Relaxed point defects in NaTaO3 (Pnma)

Each is one defect in a periodic cell, named by the atoms that it adds and removes. Nearby atoms may have rearranged, and its site needn't be the most stable one. Unless it was free, the lattice is the bulk crystal's, which may come from another functional.

One O vacancy (Na16O47Ta16), loosely relaxed in r2SCAN:
79
Lattice="0 0 10.911 -5.5217 -7.771 5.4555 5.5217 -7.771 5.4555" pbc="T T T"
Ta -2.759 -3.886 2.738
Ta 2.733 -3.856 2.728
Na -0.173 -1.918 2.764
O 1.177 -3.572 3.857
O -1.575 -3.588 4.288
O -0.039 -5.828 5.022
Ta -5.491 -7.761 5.486
Ta -0.007 -7.762 5.474
Na -2.598 -5.845 5.518
Na 2.9 -5.827 5.477
Ta -0.007 -3.891 5.468
O 0.12 -1.932 5.802
O -3.941 -7.494 6.598
O 1.606 -7.486 6.592
O 1.593 -4.165 6.605
O -1.139 -7.48 7.026
O 4.346 -7.482 7.037
O -1.171 -4.187 6.986
O -2.663 -9.689 7.694
O 2.833 -9.713 7.796
Na -0.101 -9.734 8.174
Ta -2.749 -7.8 8.226
Ta 2.755 -7.768 8.185
Na 0.105 -5.812 8.186
Ta 2.751 -3.89 8.189
Na -0.122 -1.917 8.191
O 2.672 -5.829 8.588
O 1.179 -11.367 9.349
O 1.161 -8.075 9.326
O -4.33 -7.898 9.314
O 1.162 -3.59 9.326
O -1.612 -3.779 9.742
O -1.593 -11.336 9.75
O 3.94 -8.064 9.752
O -1.614 -7.983 9.765
O -0.119 -13.59 10.498
O -0.002 -5.843 10.567
Ta -0.024 -11.663 10.9
Na -2.906 -9.702 10.932
Na 2.622 -9.701 10.867
Ta 0.044 -7.775 10.944
Ta -0.01 -3.894 10.906
Ta 5.499 -7.755 10.952
Na -2.593 -5.813 10.967
Na 2.88 -5.826 10.962
O 0.063 -9.718 11.308
O 0.018 -1.94 11.26
O 1.627 -7.543 12.047
O 1.57 -11.993 12.07
O -3.919 -7.482 12.059
O 1.595 -4.124 12.05
O -1.186 -11.942 12.481
O -1.164 -7.488 12.491
O 4.376 -7.506 12.502
O -1.174 -4.168 12.485
O 2.953 -9.739 13.232
O -2.687 -9.71 13.268
Na 0.092 -13.607 13.641
Ta 2.717 -11.639 13.61
Ta -2.76 -7.763 13.65
Na 0.132 -5.819 13.605
Na -0.205 -9.73 13.696
Ta 2.759 -7.773 13.698
O -2.835 -5.823 14.034
O 2.704 -5.821 13.959
O 1.184 -11.502 14.761
O 1.158 -8.073 14.757
O -4.36 -8.041 14.782
O -1.579 -11.365 15.204
O -1.595 -8.048 15.223
O 3.909 -8.048 15.229
O -0.147 -13.593 16.019
Na -2.933 -9.725 16.296
Ta -0.02 -11.667 16.403
Na 2.646 -9.741 16.366
O 0.126 -9.718 16.703
O 1.591 -11.94 17.522
O -1.145 -11.899 17.961
Na 0.145 -13.604 19.072

One O vacancy (Na16O47Ta16, charge +1, atomic moments summing to 0.4 μB), loosely relaxed in r2SCAN:
79
Lattice="0 0 10.911 -5.5217 -7.771 5.4555 5.5217 -7.771 5.4555" pbc="T T T"
Ta -2.754 -3.885 2.74
Ta 2.754 -3.901 2.747
Na -0.176 -1.938 2.776
O 1.211 -3.56 3.901
O -1.548 -3.576 4.272
O -0.039 -5.821 5.026
Ta -5.508 -7.757 5.473
Ta 0 -7.757 5.461
Na -2.603 -5.837 5.509
Na 2.899 -5.822 5.541
Ta -0.001 -3.886 5.462
O 0.095 -1.932 5.837
O 1.566 -7.474 6.63
O -3.966 -7.446 6.637
O 1.551 -4.172 6.644
O 4.315 -7.475 7.003
O -1.2 -7.417 7.009
O -1.218 -4.231 6.985
O -2.703 -9.711 7.679
O 2.821 -9.712 7.799
Na -0.04 -9.757 8.204
Ta -2.741 -7.875 8.168
Ta 2.757 -7.765 8.19
Na 0.157 -5.815 8.155
Ta 2.756 -3.885 8.193
Na -0.063 -1.89 8.216
O 2.682 -5.825 8.593
O -4.299 -7.923 9.34
O 1.21 -11.369 9.388
O 1.191 -8.081 9.362
O 1.186 -3.581 9.361
O -1.558 -11.308 9.716
O 3.969 -8.067 9.73
O -1.589 -8.002 9.715
O -1.595 -3.718 9.704
O -0.13 -13.592 10.49
O -0.04 -5.837 10.532
Na 2.613 -9.684 10.807
Ta -0.005 -11.666 10.918
Na -2.881 -9.705 10.934
Ta 0.028 -7.772 10.935
Na 2.896 -5.82 10.946
Ta 0.003 -3.896 10.915
Na -2.601 -5.814 10.999
O 0.075 -9.716 11.323
O 0.043 -1.943 11.286
O 1.543 -12.029 12.117
O -3.951 -7.468 12.088
O 1.582 -7.473 12.086
O 1.558 -4.173 12.094
O -1.218 -11.945 12.451
O -1.195 -7.483 12.463
O 4.332 -7.469 12.478
O -1.206 -4.174 12.454
O 2.868 -9.715 13.171
O -2.703 -9.707 13.266
Na 0.086 -13.599 13.62
Ta 2.753 -11.553 13.593
Ta -2.762 -7.76 13.649
Na 0.104 -5.823 13.593
Na -0.2 -9.703 13.702
Ta 2.766 -7.734 13.679
O -2.819 -5.821 14.043
O 2.69 -5.818 14.054
O 1.217 -11.47 14.792
O 1.192 -8.079 14.794
O -4.332 -8.039 14.818
O -1.555 -11.352 15.184
O -1.572 -8.055 15.205
O 3.94 -8.092 15.186
O -0.117 -13.59 15.999
Na -2.93 -9.73 16.256
Ta -0.009 -15.526 16.389
Ta -0.009 -11.66 16.385
Na 2.651 -9.719 16.379
O 0.093 -9.71 16.741
O 1.555 -11.942 17.557
O -1.195 -11.939 17.931
Na 0.168 -13.596 19.054

One O vacancy (Na40O119Ta40, charge +2), relaxed in r2SCAN:
199
Lattice="5.5217 7.771 -10.911 5.5217 -7.771 -10.911 -11.0434 7.771 -5.4555" pbc="T T T"
O 2.87 5.779 -25.082
Na -0.207 5.836 -24.506
O 1.191 4.212 -23.43
O 1.235 7.644 -23.443
O 3.939 4.217 -23.012
O -1.561 7.476 -23.007
O 5.389 1.944 -22.228
Na 8.43 1.946 -21.793
Ta 0.023 3.889 -21.842
Ta 5.52 3.883 -21.833
Na 2.66 5.848 -21.8
Ta 0.012 7.787 -21.824
Na -2.617 9.715 -21.804
O 0.128 5.845 -21.501
O 7.091 0.275 -20.675
O 1.592 3.618 -20.672
O 7.09 3.613 -20.673
O 1.589 8.057 -20.666
O 9.862 0.267 -20.268
O -1.148 3.634 -20.269
O 4.338 3.606 -20.256
O -1.158 8.044 -20.268
O -2.665 5.833 -19.475
O 2.838 5.83 -19.467
Ta 2.767 0.001 -19.09
Ta 8.279 -0.004 -19.097
Na 0.149 1.945 -19.145
Na 5.674 1.945 -19.129
Ta -2.742 3.888 -19.108
Ta 2.767 3.889 -19.089
Na -0.125 5.836 -19.094
Ta -2.759 7.777 -19.114
Na 0.145 9.715 -19.113
Ta -2.759 11.655 -19.113
O -2.801 1.944 -18.744
O 2.667 1.945 -18.715
O 8.219 1.944 -18.728
O -2.828 9.715 -18.739
O 1.17 -0.287 -17.924
O 6.698 -0.277 -17.945
O -4.312 4.159 -17.922
O 1.171 4.177 -17.923
O 6.698 4.166 -17.944
O -4.327 7.491 -17.939
O 1.177 7.477 -17.928
O -4.327 11.939 -17.939
O 3.932 -0.277 -17.519
O -1.581 4.163 -17.518
O 3.933 4.165 -17.519
O -1.574 7.52 -17.53
O -0.056 1.945 -16.769
O 5.444 1.944 -16.755
O -0.046 9.716 -16.743
Na -2.912 5.886 -16.528
Na 2.618 -1.942 -16.39
Na 8.138 -1.941 -16.394
Ta -5.514 0.008 -16.37
Ta 0.004 0.009 -16.374
Ta 5.522 0.002 -16.372
Na -2.591 1.944 -16.385
Ta -5.514 3.881 -16.369
Ta 0.004 3.881 -16.374
Ta 5.522 3.886 -16.371
Na 2.619 5.832 -16.39
Ta -5.512 7.771 -16.364
Ta 0.004 7.772 -16.371
Na -2.594 9.714 -16.402
Ta -5.512 11.66 -16.364
Na 2.892 1.944 -16.344
O 5.605 -1.94 -15.987
O -5.362 5.822 -15.955
O 0.038 5.824 -15.952
O 5.606 5.829 -15.987
O -5.362 13.608 -15.957
O 7.122 -4.156 -15.217
O 1.574 0.28 -15.191
O 7.117 0.281 -15.224
O -3.926 0.408 -15.161
O -3.929 3.476 -15.157
O 1.573 3.608 -15.191
O 7.117 3.608 -15.223
O 1.594 8.038 -15.199
O -3.921 8.112 -15.203
O -3.922 11.319 -15.202
O 4.352 0.282 -14.792
O -1.217 0.402 -14.783
O -1.218 3.488 -14.784
O 4.351 3.606 -14.792
O -1.173 8.103 -14.784
O -1.174 11.327 -14.785
O -2.653 5.881 -14.172
O 2.84 -1.942 -14.016
O 2.84 5.831 -14.016
Ta -2.743 -0.221 -13.742
Na -5.484 1.944 -13.682
Na 0.225 1.944 -13.669
Na 5.669 1.944 -13.663
Ta -2.743 4.109 -13.741
Na -5.426 9.715 -13.696
Na 0.221 9.718 -13.678
Ta 2.789 -3.887 -13.644
Na -0.007 -2.005 -13.619
Na 5.393 -1.944 -13.623
Ta 2.777 0.002 -13.634
Ta 2.777 3.887 -13.634
Na -5.732 5.826 -13.595
Na 5.392 5.832 -13.622
Na -0.011 5.893 -13.617
Ta 2.789 7.775 -13.645
Ta -2.753 7.856 -13.634
Ta -2.753 11.575 -13.635
O 2.698 1.944 -13.238
O -2.856 9.715 -13.136
O 1.202 -3.628 -12.467
O 1.175 -0.289 -12.488
O -4.287 4.019 -12.53
O 1.175 4.179 -12.488
O -4.332 7.449 -12.519
O 1.2 7.516 -12.469
O 3.97 -3.583 -12.063
O 3.952 -0.299 -12.059
O -1.631 -0.13 -12.128
O -1.631 4.02 -12.128
O -7.082 4.185 -12.097
O 3.952 4.187 -12.06
O -1.584 7.442 -12.101
O -7.103 7.496 -12.078
O 3.969 7.471 -12.062
O -7.102 11.936 -12.079
O 5.439 -5.827 -11.308
O -5.632 1.945 -11.301
O -0.047 1.945 -11.301
O 5.446 1.944 -11.296
O -5.562 9.716 -11.327
Na 2.616 -1.951 -10.948
Ta 0.013 0.013 -10.919
Na 2.922 1.944 -10.875
Ta -5.51 3.873 -10.913
Ta 0.014 3.876 -10.919
Na -2.865 5.814 -10.89
Na 2.616 5.839 -10.948
Ta -5.499 7.771 -10.93
Ta -0.001 7.777 -10.923
Na -8.133 9.715 -10.891
Na -2.57 1.946 -10.76
Na -2.598 9.715 -10.797
O 0.021 -1.931 -10.568
O -5.395 5.816 -10.589
O 0.021 5.82 -10.568
O 1.577 0.278 -9.771
O -3.934 3.603 -9.754
O 1.577 3.612 -9.77
O -3.93 8.042 -9.762
O 4.339 -4.15 -9.358
O -1.188 0.285 -9.356
O -6.681 3.616 -9.357
O -1.189 3.605 -9.357
O -6.67 8.027 -9.357
O 4.348 0.268 -9.348
O 4.348 3.621 -9.348
O -1.183 8.054 -9.344
O 2.827 -1.939 -8.583
O -8.187 5.826 -8.564
O -2.684 5.83 -8.556
O 2.828 5.828 -8.583
Ta 2.757 -3.878 -8.186
Na -0.143 -1.941 -8.173
Ta -2.755 0.001 -8.172
Ta 2.76 -0.002 -8.183
Na 0.152 1.945 -8.218
Ta -2.756 3.889 -8.172
Ta 2.761 3.891 -8.183
Na -5.646 5.827 -8.181
Na -0.143 5.829 -8.174
Ta -8.265 7.772 -8.197
O -2.846 1.945 -7.797
O 2.685 1.945 -7.82
O 1.173 -0.28 -7.039
O -4.344 4.184 -7.016
O 1.174 4.169 -7.038
O -9.835 7.5 -7.014
O -1.583 -0.273 -6.607
O -7.096 4.14 -6.619
O -1.583 4.163 -6.608
O -7.103 7.498 -6.606
O -0.066 1.945 -5.84
Na -8.434 5.775 -5.616
Na 2.616 -1.943 -5.482
Ta 0.011 0.001 -5.46
Ta -5.518 3.888 -5.46
Ta 0.012 3.888 -5.461
Na -2.608 1.947 -5.426
O -5.484 5.837 -5.041
O 1.601 0.275 -4.307
O -3.93 3.622 -4.286
O -1.154 0.283 -3.878
O -1.155 3.606 -3.879
Na 0.164 1.944 -2.765
O -2.805 1.944 -2.34
